Relaxed surfaces of Al2S3 (C2/m)

Miller indices refer to the conventional cell with roughly a = 15.1 Å, b = 3.6 Å, c = 7.1 Å, beta = 103.8°. A slab's termination, or an adsorbate's site, needn't be the most stable one. Unless it was free, the lattice is the bulk crystal's, which may come from another functional.

A (20-1) slab (12 Al and 18 S atoms), relaxed in r2SCAN with the first 12 atoms held:
30
Lattice="3.6065 0 0 1.8033 9.1485 0 0 0 29.6342" pbc="T T F"
Al 1.803 5.222 11.248
Al 1.803 1.023 12.673
S 3.607 2.132 13.364
S 3.607 8.059 13.438
S 1.803 5.157 13.562
Al 3.607 4.042 14.846
Al 1.803 7.334 14.788
S 3.607 6.22 16.072
S 1.803 3.317 16.196
S 3.607 0.096 16.27
Al 1.803 1.205 16.961
Al 3.607 6.154 18.386
S 3.606 6.516 7.061
S 3.607 0.316 7.663
S 1.803 3.312 7.856
Al 1.803 5.564 8.023
Al 3.607 8.372 8.668
Al 3.607 2.234 9.008
S 1.803 7.039 9.925
S 1.803 1.054 10.375
S 3.607 4.098 10.622
S 1.803 7.278 19.012
S 1.804 1.174 19.259
S 3.607 4.337 19.71
Al 1.803 9.142 20.626
Al 1.803 3.005 20.966
Al 3.607 5.812 21.611
S 3.606 8.064 21.779
S 3.606 1.912 21.971
S 1.804 4.86 22.573

A (20-1) slab (12 Al and 18 S atoms), relaxed in r2SCAN with the first 18 atoms held:
30
Lattice="3.6065 0 0 1.8033 9.1485 0 0 0 31.117" pbc="T T F"
S 1.803 1.018 11.249
S 1.803 6.945 11.323
S 3.607 4.043 11.447
Al 1.803 2.928 12.731
Al 3.607 6.22 12.673
S 1.803 5.106 13.957
S 3.607 2.203 14.081
S 3.607 8.13 14.155
Al 3.607 0.091 14.846
Al 1.803 5.04 16.271
S 1.803 2.928 17.036
S 3.607 6.15 16.962
S 3.607 0.026 17.16
Al 3.607 2.203 18.386
Al 3.607 8.059 18.444
S 1.803 1.088 19.67
S 1.803 7.335 19.794
S 3.607 4.113 19.868
S 3.607 1.428 8.28
S 1.803 4.509 8.526
S 3.607 7.695 8.763
Al 1.803 2.324 9.31
Al 3.607 5.529 9.541
Al 1.803 8.812 9.869
Al 1.803 5.467 21.248
Al 3.607 8.751 21.577
Al 3.607 2.807 21.807
S 3.607 6.585 22.354
S 3.607 0.622 22.591
S 1.803 3.703 22.837

A (100) slab (8 Al and 12 S atoms), relaxed in r2SCAN:
20
Lattice="3.6065 0 0 0 6.9842 0 0 0 26.5949" pbc="T T F"
S 0 0.259 6.886
S 0 3.355 6.887
Al 1.803 1.812 7.355
Al 0 5.301 8.12
S 1.803 5.275 9.465
S 1.803 1.754 9.66
Al 0 1.85 10.945
Al 1.803 5.239 11.891
S 0 6.884 12.145
S 0 3.72 12.167
S 1.803 1.638 14.428
S 1.803 5.458 14.45
Al 0 0.119 14.704
Al 1.803 3.509 15.65
S 0 3.605 16.935
S 0 0.083 17.13
Al 1.803 0.057 18.475
Al 0 3.547 19.24
S 1.803 2.003 19.708
S 1.803 5.099 19.709
